Relaxed crystal structures

Ba2GeO4 (Pna21), relaxed in HSE06:
{"group": "Pna2_1", "cell": {"a": 15.14, "b": 6.081, "c": 10.453}, "sites": [["Ba", "4a", 0.0432, 0.2306, 0], ["Ba", "4a", 0.1279, 0.7305, 0.226], ["Ba", "4a", 0.1224, 0.2191, 0.6242], ["Ba", "4a", 0.2059, 0.7247, 0.8471], ["Ge", "4a", 0.0168, 0.2646, 0.3415], ["Ge", "4a", 0.2354, 0.7351, 0.5093], ["O", "4a", 0.0052, 0.9632, 0.7441], ["O", "4a", 0.0295, 0.4954, 0.7737], ["O", "4a", 0.038, 0.7783, 0.9894], ["O", "4a", 0.1237, 0.797, 0.4868], ["O", "4a", 0.1295, 0.3073, 0.3651], ["O", "4a", 0.2101, 0.1729, 0.8633], ["O", "4a", 0.2144, 0.48, 0.0639], ["O", "4a", 0.2455, 0.023, 0.1196]]}

Mg2SiO4 (Imma), relaxed in HSE06:
{"group": "Imma", "cell": {"a": 5.699, "b": 11.434, "c": 8.259}, "sites": [["Mg", "4a", 0, 0, 0], ["Mg", "4e", 0, 0.25, 0.9709], ["Mg", "8g", 0.25, 0.1276, 0.25], ["Si", "8h", 0, 0.1198, 0.6167], ["O", "4e", 0, 0.25, 0.2168], ["O", "4e", 0, 0.25, 0.7164], ["O", "8h", 0, 0.99, 0.2556], ["O", "16j", 0.2613, 0.1226, 0.9926]]}

Mg2SiO4 (Pnma), relaxed in HSE06:
{"group": "Pnma", "cell": {"a": 10.204, "b": 5.978, "c": 4.749}, "sites": [["Mg", "4a", 0, 0, 0], ["Mg", "4c", 0.2229, 0.25, 0.4917], ["Si", "4c", 0.4063, 0.25, 0.9258], ["O", "4c", 0.0531, 0.25, 0.722], ["O", "4c", 0.4085, 0.25, 0.2657], ["O", "8d", 0.1627, 0.533, 0.277]]}

Be2SiO4 (R-3), relaxed in HSE06:
{"group": "R-3", "cell": {"a": 12.456, "c": 8.235}, "sites": [["Si", "18f", 0.1957, 0.9843, 0.75], ["Be", "18f", 0.1944, 0.9846, 0.4156], ["Be", "18f", 0.1944, 0.9828, 0.0844], ["O", "18f", 0.2092, 0.1215, 0.7503], ["O", "18f", 0.3338, 0.0004, 0.7499], ["O", "18f", 0.1223, 0.9125, 0.9153], ["O", "18f", 0.1222, 0.9136, 0.5847]]}

Mg2SiO4 (Imma), relaxed in HSE06:
{"group": "Imma", "cell": {"a": 5.699, "b": 28.555, "c": 8.215}, "sites": [["Mg", "4a", 0, 0, 0], ["Mg", "8g", 0.25, 0.0509, 0.25], ["Mg", "8h", 0, 0.1002, 0.9705], ["Mg", "8g", 0.25, 0.1488, 0.25], ["Mg", "8h", 0, 0.2003, 1.0069], ["Mg", "4d", 0.25, 0.25, 0.75], ["Si", "8h", 0, 0.0482, 0.6169], ["Si", "8h", 0, 0.1527, 0.617], ["Si", "4e", 0, 0.25, 0.3758], ["O", "8h", 0, 0.9958, 0.2553], ["O", "16j", 0.2611, 0.0492, 0.9925], ["O", "8h", 0, 0.0998, 0.2169], ["O", "8h", 0, 0.1005, 0.7167], ["O", "16j", 0.2604, 0.1514, 0.9913], ["O", "8h", 0, 0.197, 0.7462], ["O", "8h", 0, 0.2028, 0.259], ["O", "8i", 0.2631, 0.25, 0.0041]]}

Mg2SiO4 (Imma), relaxed in HSE06:
{"group": "Imma", "cell": {"a": 5.696, "b": 17.198, "c": 8.321}, "sites": [["Mg", "4a", 0, 0, 0], ["Mg", "8g", 0.25, 0.0849, 0.25], ["Mg", "8h", 0, 0.1657, 0.9761], ["Mg", "4c", 0.25, 0.25, 0.25], ["Si", "8h", 0, 0.0795, 0.6181], ["Si", "4e", 0, 0.25, 0.61], ["O", "8h", 0, 0.9929, 0.2547], ["O", "16j", 0.2619, 0.0815, 0.991], ["O", "8h", 0, 0.1647, 0.2188], ["O", "8h", 0, 0.1671, 0.718], ["O", "8i", 0.2564, 0.25, 0.9871]]}

Mg2GeO4 (P4122), relaxed in HSE06:
{"group": "P4_122", "cell": {"a": 5.909, "c": 8.237}, "sites": [["Mg", "4a", 0, 0.2502, 0], ["Ge", "4b", 0.5, 0.2471, 0], ["Mg", "4c", 0.2498, 0.2498, 0.375], ["O", "8d", 0.9657, 0.7309, 0.2485], ["O", "8d", 0.5177, 0.2692, 0.2308]]}

Mg2GeO4 (Imma), relaxed in HSE06:
{"group": "Imma", "cell": {"a": 5.886, "b": 5.863, "c": 8.354}, "sites": [["Ge", "4a", 0, 0, 0], ["Mg", "4d", 0.25, 0.25, 0.75], ["Mg", "4e", 0, 0.25, 0.3601], ["O", "8h", 0, 0.986, 0.2202], ["O", "8i", 0.2215, 0.25, -0.0005]]}
